Relaxed surfaces of YNbB4 (Pmmm)

Miller indices refer to the conventional cell with roughly a = 3.2 Å, b = 5.5 Å, c = 3.6 Å. A slab's termination, or an adsorbate's site, needn't be the most stable one. Unless it was free, the lattice is the bulk crystal's, which may come from another functional.

A (021) slab (20 B, 5 Nb and 5 Y atoms), relaxed in r2SCAN:
30
Lattice="3.1639 0 0 0 9.0505 0 0 0 24.8652" pbc="T T F"
B 0 0.391 7.502
B 1.582 8.914 7.589
B 1.582 4.478 7.919
Y 0 6.558 7.915
Nb 1.582 2.141 8.163
B 0 3.952 8.437
B 0 2.728 9.857
Y 0 0.041 10.106
B 1.582 6.964 10.057
Nb 1.582 4.633 10.329
B 1.582 2.101 10.484
B 0 6.49 10.668
B 1.582 0.787 12.062
B 0 5.416 12.139
Y 0 2.824 12.433
Nb 1.582 7.35 12.433
B 0 0.232 12.726
B 1.582 4.862 12.803
B 0 8.209 14.197
B 1.582 3.547 14.382
Nb 1.582 1.016 14.536
Y 0 5.608 14.759
B 1.582 7.735 14.809
B 0 2.921 15.009
B 0 1.697 16.428
Nb 1.582 3.508 16.702
B 1.582 1.17 16.946
Y 0 8.141 16.95
B 1.582 5.785 17.276
B 0 5.258 17.363

A (010) slab (24 B, 6 Nb and 6 Y atoms), relaxed in r2SCAN:
36
Lattice="4.7739 0 0 0.5803 4.7385 0 0 0 31.9468" pbc="T T F"
Y 0 0 7.584
B 2.387 0 8.738
B 0.29 2.369 8.738
B 1.361 1.204 9.472
B 3.993 3.534 9.472
Nb 3.744 1.164 10.38
Nb 1.61 3.575 10.38
B 1.339 1.185 11.293
B 4.015 3.553 11.293
B 2.387 0 12.154
B 0.29 2.369 12.154
Y 0 0 13.204
Y 2.677 2.369 13.182
B 2.387 0 14.214
B 0.29 2.369 14.214
B 1.339 1.185 15.087
B 4.015 3.553 15.087
Nb 3.726 1.185 15.973
Nb 1.629 3.554 15.973
B 1.338 1.184 16.86
B 4.017 3.555 16.86
B 2.387 0 17.733
B 0.29 2.369 17.733
Y 2.677 2.369 18.743
Y 0 0 18.765
B 2.387 0 19.792
B 0.29 2.369 19.792
B 1.338 1.184 20.654
B 4.016 3.554 20.654
Nb 3.707 1.206 21.566
Nb 1.647 3.533 21.566
B 1.316 1.165 22.475
B 4.038 3.574 22.475
B 2.387 0 23.209
B 0.29 2.369 23.209
Y 2.677 2.369 24.362

A (111) slab (20 B, 5 Nb and 5 Y atoms), relaxed in r2SCAN:
30
Lattice="4.7739 0 0 2.0968 6.0336 0 0 0 24.8051" pbc="T T F"
Y 2.171 0.907 7.726
B 6.744 5.958 7.832
B 5.588 3.117 7.869
Nb 3.178 3.936 8.234
B 4.566 1.798 8.354
B 5.585 4.73 8.394
B 3.429 2.17 9.839
B 4.487 5.142 9.821
Y 0.013 0.01 10.249
Nb 1.053 3.012 10.251
B 2.383 0.912 10.567
B 3.444 3.814 10.576
B 2.385 4.16 12.009
B 1.343 1.28 12.055
Nb 3.726 2.086 12.403
Y 4.774 5.103 12.403
B 0.292 0.013 12.796
B 1.334 2.893 12.75
B 4.007 0.359 14.229
B 5.069 3.261 14.238
Nb 1.624 1.16 14.554
Y 2.664 4.163 14.556
B 4.022 2.003 14.966
B 5.061 5.065 14.984
B 3.963 5.476 16.411
B 2.885 2.375 16.451
Nb 4.273 0.236 16.572
B 1.863 1.056 16.937
B 2.804 4.249 16.973
Y 5.28 3.266 17.079

A (031) slab (56 B, 14 Nb and 14 Y atoms), relaxed in r2SCAN:
84
Lattice="6.3277 0 0 0 12.0754 0 0 0 26.7995" pbc="T T F"
Y 0 0.201 7.635
B 1.566 10.21 7.927
B 4.762 10.21 7.927
B 0 6.168 8.207
B 3.164 6.162 8.196
B 1.582 5.654 8.39
B 4.746 5.654 8.39
B 0 9.824 8.385
B 3.164 9.924 8.438
Nb 1.609 8.012 8.514
Nb 4.718 8.012 8.514
Y 3.164 3.392 9.112
Y 0 3.445 9.192
B 1.564 1.252 9.434
B 4.763 1.252 9.434
B 3.164 0.855 10.099
B 0 8.935 10.057
B 3.164 8.951 10.066
Nb 1.618 10.991 10.128
Nb 4.71 10.991 10.128
B 0 0.856 10.162
Y 0 6.342 10.828
Y 3.164 6.331 10.818
B 1.583 8.456 10.794
B 4.745 8.456 10.794
B 1.584 4.228 11.145
B 4.744 4.228 11.145
B 0 12.055 11.736
B 3.164 12.065 11.736
Nb 1.595 1.955 11.783
Nb 4.732 1.955 11.783
B 0 3.875 11.834
B 3.164 3.87 11.825
Y 0 9.556 12.549
Y 3.164 9.555 12.547
B 1.582 11.615 12.479
B 4.746 11.615 12.479
B 1.584 7.473 12.578
B 4.743 7.473 12.578
B 0 7.068 13.341
B 3.164 7.07 13.344
Nb 1.582 5.075 13.4
Nb 4.746 5.075 13.4
B 0 3.081 13.456
B 3.164 3.083 13.459
B 1.58 2.678 14.221
B 4.748 2.678 14.221
Y 0 0.595 14.252
Y 3.164 0.595 14.251
B 1.582 10.611 14.32
B 4.745 10.611 14.32
B 0 6.281 14.975
B 3.164 6.275 14.965
Nb 1.568 8.196 15.016
Nb 4.759 8.196 15.016
B 0 10.161 15.064
B 3.164 10.171 15.064
B 1.58 5.923 15.654
B 4.748 5.923 15.654
B 1.581 1.695 16.006
B 4.746 1.695 16.006
Y 0 3.819 15.982
Y 3.164 3.809 15.972
B 3.164 9.295 16.637
B 0 1.2 16.733
B 3.164 1.215 16.743
B 0 9.296 16.701
Nb 1.546 11.235 16.672
Nb 4.782 11.235 16.672
B 1.6 8.899 17.365
B 4.728 8.899 17.365
Y 3.164 6.706 17.607
Y 0 6.759 17.687
Nb 1.555 2.139 18.285
Nb 4.773 2.139 18.285
B 0 0.227 18.361
B 3.164 0.327 18.414
B 1.582 4.497 18.41
B 4.745 4.497 18.41
B 0 3.988 18.603
B 3.164 3.982 18.593
B 1.598 12.016 18.873
B 4.73 12.016 18.873
Y 3.164 9.95 19.164
